Relaxed point defects in La2Ti2O7 (P21)

Each is one defect in a periodic cell, named by the atoms that it adds and removes. Nearby atoms may have rearranged, and its site needn't be the most stable one. Unless it was free, the lattice is the bulk crystal's, which may come from another functional.

One O vacancy (La16O55Ti16), relaxed in r2SCAN:
87
Lattice="7.7838 -5.5634 -0.0029 7.7838 5.5634 -0.0029 13.6213 0 12.9284" pbc="T T T"
O 3.042 -1.345 0.827
O 10.813 -1.339 0.799
O 6.682 -1.291 0.906
O 14.497 -1.286 0.896
La 16.58 -0.03 1.032
La 8.771 -0.036 1.063
O 6.948 -3.96 1.198
O 6.936 1.606 1.202
O 10.571 -4.041 1.33
O 10.572 1.535 1.283
La 4.842 0.234 1.447
La 12.637 0.217 1.459
Ti 6.845 -2.52 2.305
Ti 10.7 -2.533 2.255
Ti 10.702 3.02 2.259
Ti 6.855 3.056 2.306
O 12.648 -2.698 2.481
O 8.757 -2.078 2.527
O 12.649 2.823 2.493
O 8.762 3.479 2.527
O 6.445 -0.685 3.545
O 14.233 -0.686 3.54
O 11.065 -0.646 3.498
O 11.079 4.906 3.51
O 10.58 -3.385 4.08
O 14.73 -3.412 4.059
O 10.572 2.171 4.079
O 14.733 2.152 4.061
Ti 6.794 0.422 4.932
Ti 10.724 0.429 4.909
Ti 14.583 0.423 4.927
Ti 18.51 0.429 4.903
La 12.648 -2.298 4.986
La 12.646 3.264 4.99
O 8.757 0.23 5.09
O 16.543 0.23 5.078
La 8.768 -2.327 5.214
La 16.55 -2.331 5.215
O 12.649 -4.714 5.261
O 12.649 0.845 5.256
O 10.935 -0.998 6.214
O 14.364 -0.986 6.245
O 18.719 -0.99 6.218
O 14.361 4.572 6.243
O 14.811 -3.78 6.697
O 10.488 1.778 6.726
O 14.811 1.786 6.689
O 18.268 1.781 6.719
O 16.541 -1.951 7.658
La 12.639 0.436 7.717
La 20.422 0.434 7.719
O 16.54 3.623 7.668
La 16.543 -5.081 7.944
O 12.647 -2.552 7.881
La 16.541 0.48 7.941
O 12.643 3.015 7.88
Ti 14.612 -2.37 8.027
Ti 18.459 -2.36 8.049
Ti 14.612 3.184 8.018
Ti 18.462 3.188 8.042
O 10.813 -0.614 8.852
O 14.514 -0.639 8.891
O 18.557 -0.605 8.868
O 22.258 -0.646 8.876
O 14.965 -3.485 9.401
O 18.107 -3.448 9.441
O 14.955 2.061 9.399
O 18.118 2.094 9.446
O 12.611 0.726 10.356
O 20.46 0.708 10.366
O 24.328 0.087 10.482
Ti 14.477 0.296 10.627
Ti 22.36 0.25 10.621
Ti 26.282 0.228 10.66
Ti 18.592 0.271 10.677
La 16.567 2.995 11.503
La 16.57 -2.702 11.59
O 18.529 -1.272 11.568
O 18.642 4.272 11.57
O 14.56 -1.178 11.716
O 22.244 -1.198 11.738
La 20.389 -2.782 11.883
La 20.438 2.77 11.887
O 22.491 -4.075 12.02
O 22.452 1.462 12.042
O 18.384 1.427 12.141
O 26.208 1.397 12.158
